Relaxed structures from a DFT study of CH3OH adsorbed on N-terminated ε-TaN(10-11)

They can include metastable forms and reference structures, such as a clean host or a free molecule. Learned potentials proposed many of the starting structures, and made any amorphous part.

A slab (CH4N48OTa48), relaxed in rev-vdW-DF2 with the first 56 atoms held:
102
Lattice="10.7408 0 0 0 10.4199 0 0 0 25" pbc="T T F"
N 3.712 1.023 6
N 9.083 3.628 6
N 3.712 6.233 6
N 9.083 8.838 6
Ta 5.541 0 6.553
Ta 0.17 2.605 6.553
Ta 5.541 5.21 6.553
Ta 0.17 7.815 6.553
Ta 2.224 0 6.961
N 7.594 0.559 6.961
Ta 7.594 2.605 6.961
N 2.224 3.164 6.961
Ta 2.224 5.21 6.961
N 7.594 5.769 6.961
Ta 7.594 7.815 6.961
N 2.224 8.374 6.961
Ta 9.648 0 7.369
Ta 4.277 2.605 7.369
Ta 9.648 5.21 7.369
Ta 4.277 7.815 7.369
N 0.735 1.023 7.922
N 6.106 3.628 7.922
N 0.735 6.233 7.922
N 6.106 8.838 7.922
N 5.292 1.023 8.447
N 10.662 3.628 8.447
N 5.292 6.233 8.447
N 10.662 8.838 8.447
Ta 7.12 0 9
Ta 1.75 2.605 9
Ta 7.12 5.21 9
Ta 1.75 7.815 9
Ta 3.803 0 9.408
N 9.174 0.559 9.408
Ta 9.174 2.605 9.408
N 3.803 3.164 9.408
Ta 3.803 5.21 9.408
N 9.174 5.769 9.408
Ta 9.174 7.815 9.408
N 3.803 8.374 9.408
Ta 0.486 0 9.816
Ta 5.857 2.605 9.816
Ta 0.486 5.21 9.816
Ta 5.857 7.815 9.816
N 2.315 1.023 10.369
N 7.685 3.628 10.369
N 2.315 6.233 10.369
N 7.685 8.838 10.369
N 6.872 1.023 10.894
N 1.501 3.628 10.894
N 6.872 6.233 10.894
N 1.501 8.838 10.894
Ta 8.7 0 11.447
Ta 3.33 2.605 11.447
Ta 8.7 5.21 11.447
Ta 3.33 7.815 11.447
Ta 5.383 5.202 11.846
Ta 0.019 7.801 11.85
N 0.007 0.553 11.856
Ta 0.016 2.594 11.854
N 5.385 3.163 11.86
N 0.012 5.762 11.856
N 5.378 8.36 11.853
Ta 5.393 10.402 11.851
Ta 7.444 2.608 12.268
Ta 2.064 5.206 12.266
Ta 7.436 7.807 12.262
Ta 2.068 10.418 12.27
N 3.911 1.023 12.797
N 9.274 3.634 12.797
N 3.896 6.233 12.794
N 9.273 8.836 12.793
N 3.039 3.601 13.338
N 8.415 6.211 13.33
N 3.043 8.821 13.344
N 8.411 0.999 13.363
Ta 10.35 0.021 13.931
Ta 4.981 2.643 13.931
Ta 10.351 5.221 13.932
Ta 4.971 7.834 13.933
Ta 6.856 10.377 14.241
N 1.641 0.588 14.329
Ta 1.487 2.595 14.27
N 6.985 3.241 14.277
Ta 6.851 5.236 14.259
N 1.629 5.799 14.32
Ta 1.49 7.812 14.271
N 7.003 8.371 14.321
Ta 3.749 0.038 14.591
Ta 3.724 5.238 14.595
Ta 9.103 7.842 14.589
Ta 9.089 2.625 14.652
N 5.418 0.992 15.172
N 0.003 3.584 15.164
N 5.356 6.2 15.165
N 0.004 8.801 15.161
H 7.097 2.065 16.378
O 8.066 2.179 16.552
H 8.363 0.276 17.381
C 8.519 1.333 17.642
H 9.589 1.528 17.761
H 7.971 1.606 18.553

A slab (CH4N48OTa48), relaxed in rev-vdW-DF2 with the first 56 atoms held:
102
Lattice="10.7408 0 0 0 10.4199 0 0 0 25" pbc="T T F"
N 3.712 1.023 6
N 9.083 3.628 6
N 3.712 6.233 6
N 9.083 8.838 6
Ta 5.541 0 6.553
Ta 0.17 2.605 6.553
Ta 5.541 5.21 6.553
Ta 0.17 7.815 6.553
Ta 2.224 0 6.961
N 7.594 0.559 6.961
Ta 7.594 2.605 6.961
N 2.224 3.164 6.961
Ta 2.224 5.21 6.961
N 7.594 5.769 6.961
Ta 7.594 7.815 6.961
N 2.224 8.374 6.961
Ta 9.648 0 7.369
Ta 4.277 2.605 7.369
Ta 9.648 5.21 7.369
Ta 4.277 7.815 7.369
N 0.735 1.023 7.922
N 6.106 3.628 7.922
N 0.735 6.233 7.922
N 6.106 8.838 7.922
N 5.292 1.023 8.447
N 10.662 3.628 8.447
N 5.292 6.233 8.447
N 10.662 8.838 8.447
Ta 7.12 0 9
Ta 1.75 2.605 9
Ta 7.12 5.21 9
Ta 1.75 7.815 9
Ta 3.803 0 9.408
N 9.174 0.559 9.408
Ta 9.174 2.605 9.408
N 3.803 3.164 9.408
Ta 3.803 5.21 9.408
N 9.174 5.769 9.408
Ta 9.174 7.815 9.408
N 3.803 8.374 9.408
Ta 0.486 0 9.816
Ta 5.857 2.605 9.816
Ta 0.486 5.21 9.816
Ta 5.857 7.815 9.816
N 2.315 1.023 10.369
N 7.685 3.628 10.369
N 2.315 6.233 10.369
N 7.685 8.838 10.369
N 6.872 1.023 10.894
N 1.501 3.628 10.894
N 6.872 6.233 10.894
N 1.501 8.838 10.894
Ta 8.7 0 11.447
Ta 3.33 2.605 11.447
Ta 8.7 5.21 11.447
Ta 3.33 7.815 11.447
Ta 5.383 5.202 11.846
Ta 0.019 7.801 11.85
N 0.007 0.553 11.856
Ta 0.016 2.594 11.854
N 5.385 3.163 11.86
N 0.012 5.762 11.856
N 5.378 8.361 11.853
Ta 5.393 10.402 11.851
Ta 7.444 2.608 12.268
Ta 2.064 5.206 12.266
Ta 7.436 7.807 12.263
Ta 2.068 10.418 12.27
N 3.911 1.024 12.797
N 9.274 3.634 12.797
N 3.896 6.233 12.794
N 9.273 8.836 12.793
N 3.039 3.601 13.338
N 8.415 6.211 13.33
N 3.043 8.821 13.344
N 8.411 0.999 13.363
Ta 10.35 0.022 13.932
Ta 4.981 2.643 13.931
Ta 10.351 5.222 13.932
Ta 4.971 7.834 13.933
Ta 6.856 10.377 14.242
N 1.641 0.588 14.328
Ta 1.487 2.595 14.269
N 6.985 3.241 14.277
Ta 6.851 5.235 14.259
N 1.629 5.799 14.32
Ta 1.49 7.812 14.271
N 7.003 8.371 14.321
Ta 3.749 0.038 14.592
Ta 3.724 5.238 14.595
Ta 9.104 7.842 14.589
Ta 9.089 2.625 14.652
N 5.417 0.993 15.172
N 0.003 3.584 15.164
N 5.356 6.2 15.165
N 0.004 8.801 15.162
H 7.102 2.073 16.386
O 8.071 2.191 16.555
H 8.382 0.296 17.399
C 8.53 1.356 17.651
H 9.6 1.559 17.769
H 7.982 1.633 18.561

A slab (CH4N48OTa48), relaxed in rev-vdW-DF2 with the first 56 atoms held:
102
Lattice="10.7408 0 0 0 10.4199 0 0 0 25" pbc="T T F"
N 3.712 1.023 6
N 9.083 3.628 6
N 3.712 6.233 6
N 9.083 8.838 6
Ta 5.541 0 6.553
Ta 0.17 2.605 6.553
Ta 5.541 5.21 6.553
Ta 0.17 7.815 6.553
Ta 2.224 0 6.961
N 7.594 0.559 6.961
Ta 7.594 2.605 6.961
N 2.224 3.164 6.961
Ta 2.224 5.21 6.961
N 7.594 5.769 6.961
Ta 7.594 7.815 6.961
N 2.224 8.374 6.961
Ta 9.648 0 7.369
Ta 4.277 2.605 7.369
Ta 9.648 5.21 7.369
Ta 4.277 7.815 7.369
N 0.735 1.023 7.922
N 6.106 3.628 7.922
N 0.735 6.233 7.922
N 6.106 8.838 7.922
N 5.292 1.023 8.447
N 10.662 3.628 8.447
N 5.292 6.233 8.447
N 10.662 8.838 8.447
Ta 7.12 0 9
Ta 1.75 2.605 9
Ta 7.12 5.21 9
Ta 1.75 7.815 9
Ta 3.803 0 9.408
N 9.174 0.559 9.408
Ta 9.174 2.605 9.408
N 3.803 3.164 9.408
Ta 3.803 5.21 9.408
N 9.174 5.769 9.408
Ta 9.174 7.815 9.408
N 3.803 8.374 9.408
Ta 0.486 0 9.816
Ta 5.857 2.605 9.816
Ta 0.486 5.21 9.816
Ta 5.857 7.815 9.816
N 2.315 1.023 10.369
N 7.685 3.628 10.369
N 2.315 6.233 10.369
N 7.685 8.838 10.369
N 6.872 1.023 10.894
N 1.501 3.628 10.894
N 6.872 6.233 10.894
N 1.501 8.838 10.894
Ta 8.7 0 11.447
Ta 3.33 2.605 11.447
Ta 8.7 5.21 11.447
Ta 3.33 7.815 11.447
Ta 5.387 10.408 11.848
N 0.011 0.551 11.858
Ta 0.018 2.591 11.85
N 5.379 3.156 11.856
Ta 5.391 5.196 11.852
N 0.008 5.763 11.854
Ta 0.018 7.803 11.85
N 5.384 8.368 11.857
Ta 7.437 2.602 12.265
Ta 2.065 5.207 12.267
Ta 7.444 7.814 12.271
Ta 2.066 10.418 12.266
N 3.903 1.023 12.793
N 9.274 3.627 12.794
N 3.903 6.232 12.795
N 9.274 8.838 12.798
N 8.411 1.001 13.331
N 3.041 3.606 13.339
N 3.041 8.815 13.336
N 8.415 6.212 13.358
Ta 10.351 0.017 13.934
Ta 4.976 2.627 13.934
Ta 10.351 5.227 13.93
Ta 4.977 7.842 13.929
Ta 6.86 0.008 14.261
N 1.634 0.593 14.32
Ta 1.492 2.602 14.271
N 7.004 3.186 14.323
Ta 6.857 5.195 14.259
N 1.633 5.797 14.325
Ta 1.489 7.808 14.261
N 6.992 8.42 14.3
Ta 3.731 0.031 14.594
Ta 9.101 2.631 14.594
Ta 3.734 5.242 14.594
Ta 9.077 7.844 14.646
N 5.371 0.986 15.162
N 0.002 3.588 15.159
N 5.381 6.197 15.161
N 0.023 8.804 15.158
O 8.685 7.941 16.811
H 6.69 7.498 17.029
H 9.393 8.523 17.152
H 7.111 9.208 17.385
C 7.424 8.16 17.502
H 7.556 7.904 18.561

A slab (CH4N48OTa48), relaxed in rev-vdW-DF2 with the first 56 atoms held:
102
Lattice="10.7408 0 0 0 10.4199 0 0 0 25" pbc="T T F"
N 3.712 1.023 6
N 9.083 3.628 6
N 3.712 6.233 6
N 9.083 8.838 6
Ta 5.541 0 6.553
Ta 0.17 2.605 6.553
Ta 5.541 5.21 6.553
Ta 0.17 7.815 6.553
Ta 2.224 0 6.961
N 7.594 0.559 6.961
Ta 7.594 2.605 6.961
N 2.224 3.164 6.961
Ta 2.224 5.21 6.961
N 7.594 5.769 6.961
Ta 7.594 7.815 6.961
N 2.224 8.374 6.961
Ta 9.648 0 7.369
Ta 4.277 2.605 7.369
Ta 9.648 5.21 7.369
Ta 4.277 7.815 7.369
N 0.735 1.023 7.922
N 6.106 3.628 7.922
N 0.735 6.233 7.922
N 6.106 8.838 7.922
N 5.292 1.023 8.447
N 10.662 3.628 8.447
N 5.292 6.233 8.447
N 10.662 8.838 8.447
Ta 7.12 0 9
Ta 1.75 2.605 9
Ta 7.12 5.21 9
Ta 1.75 7.815 9
Ta 3.803 0 9.408
N 9.174 0.559 9.408
Ta 9.174 2.605 9.408
N 3.803 3.164 9.408
Ta 3.803 5.21 9.408
N 9.174 5.769 9.408
Ta 9.174 7.815 9.408
N 3.803 8.374 9.408
Ta 0.486 0 9.816
Ta 5.857 2.605 9.816
Ta 0.486 5.21 9.816
Ta 5.857 7.815 9.816
N 2.315 1.023 10.369
N 7.685 3.628 10.369
N 2.315 6.233 10.369
N 7.685 8.838 10.369
N 6.872 1.023 10.894
N 1.501 3.628 10.894
N 6.872 6.233 10.894
N 1.501 8.838 10.894
Ta 8.7 0 11.447
Ta 3.33 2.605 11.447
Ta 8.7 5.21 11.447
Ta 3.33 7.815 11.447
Ta 0.013 7.807 11.846
Ta 5.389 10.406 11.85
N 0.007 0.545 11.853
Ta 0.023 2.587 11.851
N 5.378 3.158 11.856
Ta 5.386 5.199 11.854
N 0.015 5.768 11.86
N 5.382 8.367 11.856
Ta 7.439 2.603 12.27
Ta 2.073 5.213 12.269
Ta 7.435 7.811 12.266
Ta 2.065 10.412 12.262
N 3.902 1.021 12.793
N 9.282 3.628 12.797
N 3.904 6.239 12.797
N 9.266 8.838 12.794
N 8.413 1.006 13.344
N 8.41 6.206 13.338
N 3.044 8.816 13.33
N 3.041 3.604 13.363
Ta 10.341 0.019 13.933
Ta 4.98 2.626 13.931
Ta 10.351 5.248 13.931
Ta 4.981 7.827 13.932
Ta 1.486 2.562 14.241
N 1.633 0.556 14.321
N 7.012 3.193 14.328
Ta 6.858 5.2 14.27
N 1.615 5.846 14.277
Ta 1.481 7.84 14.259
N 6.999 8.404 14.32
Ta 6.861 10.417 14.271
Ta 3.733 0.027 14.589
Ta 9.12 2.643 14.592
Ta 9.094 7.843 14.595
Ta 3.719 5.23 14.652
N 5.375 0.986 15.162
N 0.047 3.597 15.172
N 5.373 6.189 15.164
N 10.727 8.805 15.165
H 1.732 4.666 16.387
O 2.701 4.784 16.553
H 3.006 2.887 17.396
C 3.164 3.946 17.646
H 4.235 4.143 17.755
H 2.625 4.227 18.56

A slab (CH4N48OTa48), relaxed in rev-vdW-DF2 with the first 56 atoms held:
102
Lattice="10.7408 0 0 0 10.4199 0 0 0 25" pbc="T T F"
N 3.712 1.023 6
N 9.083 3.628 6
N 3.712 6.233 6
N 9.083 8.838 6
Ta 5.541 0 6.553
Ta 0.17 2.605 6.553
Ta 5.541 5.21 6.553
Ta 0.17 7.815 6.553
Ta 2.224 0 6.961
N 7.594 0.559 6.961
Ta 7.594 2.605 6.961
N 2.224 3.164 6.961
Ta 2.224 5.21 6.961
N 7.594 5.769 6.961
Ta 7.594 7.815 6.961
N 2.224 8.374 6.961
Ta 9.648 0 7.369
Ta 4.277 2.605 7.369
Ta 9.648 5.21 7.369
Ta 4.277 7.815 7.369
N 0.735 1.023 7.922
N 6.106 3.628 7.922
N 0.735 6.233 7.922
N 6.106 8.838 7.922
N 5.292 1.023 8.447
N 10.662 3.628 8.447
N 5.292 6.233 8.447
N 10.662 8.838 8.447
Ta 7.12 0 9
Ta 1.75 2.605 9
Ta 7.12 5.21 9
Ta 1.75 7.815 9
Ta 3.803 0 9.408
N 9.174 0.559 9.408
Ta 9.174 2.605 9.408
N 3.803 3.164 9.408
Ta 3.803 5.21 9.408
N 9.174 5.769 9.408
Ta 9.174 7.815 9.408
N 3.803 8.374 9.408
Ta 0.486 0 9.816
Ta 5.857 2.605 9.816
Ta 0.486 5.21 9.816
Ta 5.857 7.815 9.816
N 2.315 1.023 10.369
N 7.685 3.628 10.369
N 2.315 6.233 10.369
N 7.685 8.838 10.369
N 6.872 1.023 10.894
N 1.501 3.628 10.894
N 6.872 6.233 10.894
N 1.501 8.838 10.894
Ta 8.7 0 11.447
Ta 3.33 2.605 11.447
Ta 8.7 5.21 11.447
Ta 3.33 7.815 11.447
Ta 0.013 7.807 11.846
Ta 5.389 10.406 11.85
N 0.007 0.545 11.853
Ta 0.023 2.587 11.851
N 5.378 3.158 11.856
Ta 5.386 5.199 11.854
N 0.014 5.768 11.86
N 5.382 8.367 11.856
Ta 7.439 2.603 12.27
Ta 2.073 5.213 12.268
Ta 7.434 7.811 12.266
Ta 2.065 10.411 12.262
N 3.902 1.021 12.793
N 9.282 3.628 12.797
N 3.904 6.238 12.797
N 9.266 8.838 12.794
N 8.413 1.006 13.344
N 8.409 6.206 13.338
N 3.044 8.816 13.33
N 3.041 3.604 13.363
Ta 10.341 0.019 13.933
Ta 4.979 2.626 13.931
Ta 10.351 5.249 13.931
Ta 4.981 7.826 13.932
Ta 1.486 2.562 14.241
N 1.633 0.556 14.321
N 7.011 3.193 14.328
Ta 6.858 5.2 14.27
N 1.614 5.847 14.277
Ta 1.481 7.84 14.259
N 6.999 8.404 14.32
Ta 6.861 10.417 14.271
Ta 3.733 0.027 14.589
Ta 9.12 2.643 14.592
Ta 9.094 7.843 14.595
Ta 3.719 5.23 14.653
N 5.375 0.986 15.162
N 0.048 3.597 15.172
N 5.373 6.189 15.164
N 10.726 8.805 15.165
H 1.726 4.663 16.375
O 2.694 4.782 16.551
H 3.039 2.876 17.358
C 3.148 3.934 17.639
H 4.207 4.167 17.792
H 2.566 4.171 18.539
